Relaxed surfaces of LiBiO3 (Pccn)

Miller indices refer to the conventional cell with roughly a = 4.9 Å, b = 8.8 Å, c = 10.7 Å. A slab's termination, or an adsorbate's site, needn't be the most stable one. Unless it was free, the lattice is the bulk crystal's, which may come from another functional.

A (001) slab (8 Bi, 8 Li and 24 O atoms), relaxed in r2SCAN:
40
Lattice="4.9366 0 0 0 8.8574 0 0 0 24.3037" pbc="T T F"
O 0.701 0.828 7.158
O 1.767 3.601 7.158
O 1.234 6.643 7.293
Li 2.317 1.802 7.757
Li 0.151 2.627 7.757
Bi 2.37 5.155 8.237
Bi 0.098 8.131 8.237
O 3.46 0.656 8.859
O 3.945 3.773 8.859
O 3.702 6.643 8.895
O 1.234 2.214 9.77
O 1.422 5.164 10.061
O 1.046 8.122 10.061
Bi 2.447 0.744 10.663
Bi 0.021 3.684 10.663
Li 2.455 6.261 11.225
Li 0.014 7.025 11.225
O 3.702 2.214 11.547
O 4.011 5.28 11.7
O 3.394 8.006 11.7
O 1.543 0.851 12.604
O 0.926 3.577 12.604
O 1.234 6.643 12.757
Li 4.923 1.833 13.079
Li 2.482 2.596 13.079
Bi 4.916 5.173 13.641
Bi 2.489 8.113 13.641
O 3.891 0.736 14.242
O 3.514 3.693 14.242
O 3.702 6.643 14.534
O 1.234 2.214 15.409
O 0.991 5.085 15.445
O 1.477 8.201 15.445
Bi 4.838 0.726 16.066
Bi 2.566 3.703 16.066
Li 4.785 6.23 16.547
Li 2.62 7.056 16.547
O 3.702 2.214 17.011
O 3.169 5.256 17.146
O 4.236 8.03 17.146

A (001) slab with OH added as an adsorbate (16 Bi, 1 H, 16 Li and 49 O atoms, net moment 0.5 μB), relaxed in r2SCAN with the first 54 atoms held:
82
Lattice="-9.8732 0 0 -4.9366 -8.8574 0 0 0 24.3037" pbc="T T F"
O -14.109 -8.03 5.908
O -9.172 -8.03 5.908
O -8.106 -5.256 5.908
O -3.169 -5.256 5.908
O -8.639 -2.214 6.043
O -3.702 -2.214 6.043
Li -12.493 -7.056 6.507
Li -7.556 -7.056 6.507
Li -9.722 -6.23 6.507
Li -4.785 -6.23 6.507
Bi -7.503 -3.703 6.987
Bi -2.566 -3.703 6.987
Bi -9.775 -0.726 6.987
Bi -4.838 -0.726 6.987
O -11.35 -8.201 7.609
O -6.414 -8.201 7.609
O -10.865 -5.085 7.609
O -5.928 -5.085 7.609
O -6.171 -2.214 7.645
O -1.234 -2.214 7.645
O -8.639 -6.643 8.52
O -3.702 -6.643 8.52
O -8.451 -3.693 8.811
O -3.514 -3.693 8.811
O -8.827 -0.736 8.811
O -3.891 -0.736 8.811
Bi -12.362 -8.113 9.413
Bi -7.426 -8.113 9.413
Bi -9.852 -5.173 9.413
Bi -4.916 -5.173 9.413
Li -7.418 -2.596 9.975
Li -2.482 -2.596 9.975
Li -9.86 -1.833 9.975
Li -4.923 -1.833 9.975
O -11.107 -6.643 10.297
O -6.171 -6.643 10.297
O -10.799 -3.577 10.45
O -5.862 -3.577 10.45
O -6.479 -0.851 10.45
O -1.543 -0.851 10.45
O -13.267 -8.006 11.354
O -8.331 -8.006 11.354
O -8.948 -5.28 11.354
O -4.011 -5.28 11.354
O -8.639 -2.214 11.507
O -3.702 -2.214 11.507
Li -9.887 -7.025 11.829
Li -4.95 -7.025 11.829
Li -12.328 -6.261 11.829
Li -7.391 -6.261 11.829
Bi -9.894 -3.684 12.391
Bi -4.957 -3.684 12.391
Bi -7.384 -0.744 12.391
Bi -2.447 -0.744 12.391
O -10.905 -8.131 13.028
O -6.005 -8.108 12.976
O -11.29 -5.152 13.013
O -6.371 -5.14 13.002
O -11.071 -2.191 13.319
O -6.183 -2.212 13.275
O -13.553 -6.728 13.961
O -8.552 -6.656 14.238
O -8.922 -3.762 14.224
O -3.942 -3.776 14.199
O -8.418 -0.705 14.205
O -3.427 -0.647 14.202
Bi -9.93 -8.147 14.845
Bi -5.032 -8.039 14.777
Bi -12.309 -5.238 14.799
Bi -7.297 -5.095 14.838
Li -9.693 -2.094 14.862
Li -7.062 -1.813 15.2
Li -2.245 -1.588 15.376
Li -4.889 -2.702 15.548
O -11.076 -6.658 15.783
O -6.015 -6.494 15.762
O -6.66 -3.561 15.925
O -5.567 -0.848 15.945
O -0.664 -0.709 15.904
O -11.754 -3.46 16.193
O -3.085 -2.845 16.702
H -2.983 -2.951 17.657

A (001) slab with OH added as an adsorbate (16 Bi, 1 H, 16 Li and 49 O atoms, net moment 0.5 μB), relaxed in r2SCAN with the first 54 atoms held:
82
Lattice="-9.8732 0 0 -4.9366 -8.8574 0 0 0 24.3037" pbc="T T F"
O -14.109 -8.03 5.908
O -9.172 -8.03 5.908
O -8.106 -5.256 5.908
O -3.169 -5.256 5.908
O -8.639 -2.214 6.043
O -3.702 -2.214 6.043
Li -12.493 -7.056 6.507
Li -7.556 -7.056 6.507
Li -9.722 -6.23 6.507
Li -4.785 -6.23 6.507
Bi -7.503 -3.703 6.987
Bi -2.566 -3.703 6.987
Bi -9.775 -0.726 6.987
Bi -4.838 -0.726 6.987
O -11.35 -8.201 7.609
O -6.414 -8.201 7.609
O -10.865 -5.085 7.609
O -5.928 -5.085 7.609
O -6.171 -2.214 7.645
O -1.234 -2.214 7.645
O -8.639 -6.643 8.52
O -3.702 -6.643 8.52
O -8.451 -3.693 8.811
O -3.514 -3.693 8.811
O -8.827 -0.736 8.811
O -3.891 -0.736 8.811
Bi -12.362 -8.113 9.413
Bi -7.426 -8.113 9.413
Bi -9.852 -5.173 9.413
Bi -4.916 -5.173 9.413
Li -7.418 -2.596 9.975
Li -2.482 -2.596 9.975
Li -9.86 -1.833 9.975
Li -4.923 -1.833 9.975
O -11.107 -6.643 10.297
O -6.171 -6.643 10.297
O -10.799 -3.577 10.45
O -5.862 -3.577 10.45
O -6.479 -0.851 10.45
O -1.543 -0.851 10.45
O -13.267 -8.006 11.354
O -8.331 -8.006 11.354
O -8.948 -5.28 11.354
O -4.011 -5.28 11.354
O -8.639 -2.214 11.507
O -3.702 -2.214 11.507
Li -9.887 -7.025 11.829
Li -4.95 -7.025 11.829
Li -12.328 -6.261 11.829
Li -7.391 -6.261 11.829
Bi -9.894 -3.684 12.391
Bi -4.957 -3.684 12.391
Bi -7.384 -0.744 12.391
Bi -2.447 -0.744 12.391
O -10.909 -8.157 13
O -5.973 -8.152 13.014
O -11.265 -5.192 12.973
O -6.356 -5.183 13.021
O -6.193 -2.236 13.279
O -1.258 -2.237 13.305
O -3.75 -6.588 13.982
O -8.751 -6.659 14.208
O -8.895 -3.803 14.214
O -3.894 -3.744 14.2
O -8.379 -0.71 14.208
O -3.429 -0.694 14.204
Bi -9.98 -8.245 14.83
Bi -4.97 -8.118 14.815
Bi -12.242 -5.293 14.769
Bi -7.342 -5.217 14.829
Li -2.526 -2.319 14.856
Li -7.209 -1.944 15.154
Li -10.032 -2.949 15.513
Li -5.084 -2.796 15.479
O -11.251 -6.844 15.754
O -6.272 -6.733 15.798
O -11.672 -3.778 15.913
O -6.732 -3.67 15.928
O -5.617 -0.952 15.915
O -0.884 -1.118 15.959
O -1.089 -0.858 17.326
H -1.906 -0.334 17.326

A (001) slab with OH added as an adsorbate (16 Bi, 1 H, 16 Li and 49 O atoms, net moment 0.5 μB), relaxed in r2SCAN with the first 54 atoms held:
82
Lattice="-9.8732 0 0 -4.9366 -8.8574 0 0 0 24.3037" pbc="T T F"
O -14.109 -8.03 5.908
O -9.172 -8.03 5.908
O -8.106 -5.256 5.908
O -3.169 -5.256 5.908
O -8.639 -2.214 6.043
O -3.702 -2.214 6.043
Li -12.493 -7.056 6.507
Li -7.556 -7.056 6.507
Li -9.722 -6.23 6.507
Li -4.785 -6.23 6.507
Bi -7.503 -3.703 6.987
Bi -2.566 -3.703 6.987
Bi -9.775 -0.726 6.987
Bi -4.838 -0.726 6.987
O -11.35 -8.201 7.609
O -6.414 -8.201 7.609
O -10.865 -5.085 7.609
O -5.928 -5.085 7.609
O -6.171 -2.214 7.645
O -1.234 -2.214 7.645
O -8.639 -6.643 8.52
O -3.702 -6.643 8.52
O -8.451 -3.693 8.811
O -3.514 -3.693 8.811
O -8.827 -0.736 8.811
O -3.891 -0.736 8.811
Bi -12.362 -8.113 9.413
Bi -7.426 -8.113 9.413
Bi -9.852 -5.173 9.413
Bi -4.916 -5.173 9.413
Li -7.418 -2.596 9.975
Li -2.482 -2.596 9.975
Li -9.86 -1.833 9.975
Li -4.923 -1.833 9.975
O -11.107 -6.643 10.297
O -6.171 -6.643 10.297
O -10.799 -3.577 10.45
O -5.862 -3.577 10.45
O -6.479 -0.851 10.45
O -1.543 -0.851 10.45
O -13.267 -8.006 11.354
O -8.331 -8.006 11.354
O -8.948 -5.28 11.354
O -4.011 -5.28 11.354
O -8.639 -2.214 11.507
O -3.702 -2.214 11.507
Li -9.887 -7.025 11.829
Li -4.95 -7.025 11.829
Li -12.328 -6.261 11.829
Li -7.391 -6.261 11.829
Bi -9.894 -3.684 12.391
Bi -4.957 -3.684 12.391
Bi -7.384 -0.744 12.391
Bi -2.447 -0.744 12.391
O -10.909 -8.156 13.011
O -5.981 -8.141 13.012
O -11.255 -5.194 12.972
O -6.358 -5.175 13.026
O -6.197 -2.235 13.285
O -1.266 -2.245 13.325
O -3.705 -6.587 13.966
O -8.715 -6.664 14.231
O -8.889 -3.786 14.201
O -3.906 -3.742 14.211
O -8.402 -0.696 14.215
O -3.442 -0.692 14.186
Bi -9.972 -8.232 14.842
Bi -4.963 -8.072 14.803
Bi -12.224 -5.272 14.772
Bi -7.342 -5.185 14.838
Li -2.628 -2.306 14.916
Li -7.241 -1.899 15.207
Li -10.097 -2.815 15.324
Li -5.129 -2.771 15.44
O -11.238 -6.82 15.763
O -6.183 -6.647 15.795
O -11.648 -3.751 15.899
O -6.749 -3.638 15.944
O -5.633 -0.936 15.916
O -0.569 -1.018 16.126
O -1.873 -0.933 16.673
H -1.697 -0.722 17.601

A (001) slab (16 Bi, 16 Li and 48 O atoms), relaxed in r2SCAN with the first 54 atoms held:
80
Lattice="-9.8732 0 0 -4.9366 -8.8574 0 0 0 24.3037" pbc="T T F"
O -14.109 -8.03 5.908
O -9.172 -8.03 5.908
O -8.106 -5.256 5.908
O -3.169 -5.256 5.908
O -8.639 -2.214 6.043
O -3.702 -2.214 6.043
Li -12.493 -7.056 6.507
Li -7.556 -7.056 6.507
Li -9.722 -6.23 6.507
Li -4.785 -6.23 6.507
Bi -7.503 -3.703 6.987
Bi -2.566 -3.703 6.987
Bi -9.775 -0.726 6.987
Bi -4.838 -0.726 6.987
O -11.35 -8.201 7.609
O -6.414 -8.201 7.609
O -10.865 -5.085 7.609
O -5.928 -5.085 7.609
O -6.171 -2.214 7.645
O -1.234 -2.214 7.645
O -8.639 -6.643 8.52
O -3.702 -6.643 8.52
O -8.451 -3.693 8.811
O -3.514 -3.693 8.811
O -8.827 -0.736 8.811
O -3.891 -0.736 8.811
Bi -12.362 -8.113 9.413
Bi -7.426 -8.113 9.413
Bi -9.852 -5.173 9.413
Bi -4.916 -5.173 9.413
Li -7.418 -2.596 9.975
Li -2.482 -2.596 9.975
Li -9.86 -1.833 9.975
Li -4.923 -1.833 9.975
O -11.107 -6.643 10.297
O -6.171 -6.643 10.297
O -10.799 -3.577 10.45
O -5.862 -3.577 10.45
O -6.479 -0.851 10.45
O -1.543 -0.851 10.45
O -13.267 -8.006 11.354
O -8.331 -8.006 11.354
O -8.948 -5.28 11.354
O -4.011 -5.28 11.354
O -8.639 -2.214 11.507
O -3.702 -2.214 11.507
Li -9.887 -7.025 11.829
Li -4.95 -7.025 11.829
Li -12.328 -6.261 11.829
Li -7.391 -6.261 11.829
Bi -9.894 -3.684 12.391
Bi -4.957 -3.684 12.391
Bi -7.384 -0.744 12.391
Bi -2.447 -0.744 12.391
O -10.922 -8.118 12.992
O -5.983 -8.119 12.992
O -11.297 -5.161 12.993
O -6.359 -5.163 12.991
O -11.106 -2.213 13.283
O -6.168 -2.212 13.284
O -13.564 -6.645 14.157
O -8.63 -6.644 14.151
O -8.884 -3.772 14.195
O -3.948 -3.769 14.195
O -8.4 -0.656 14.194
O -3.461 -0.655 14.195
Bi -9.97 -8.124 14.812
Bi -5.033 -8.126 14.814
Bi -12.242 -5.146 14.818
Bi -7.307 -5.147 14.814
Li -10.027 -2.616 15.281
Li -5.1 -2.61 15.274
Li -7.266 -1.782 15.322
Li -2.324 -1.791 15.316
O -11.095 -6.629 15.76
O -6.165 -6.633 15.759
O -11.64 -3.593 15.897
O -6.709 -3.594 15.896
O -5.64 -0.815 15.896
O -0.698 -0.817 15.899
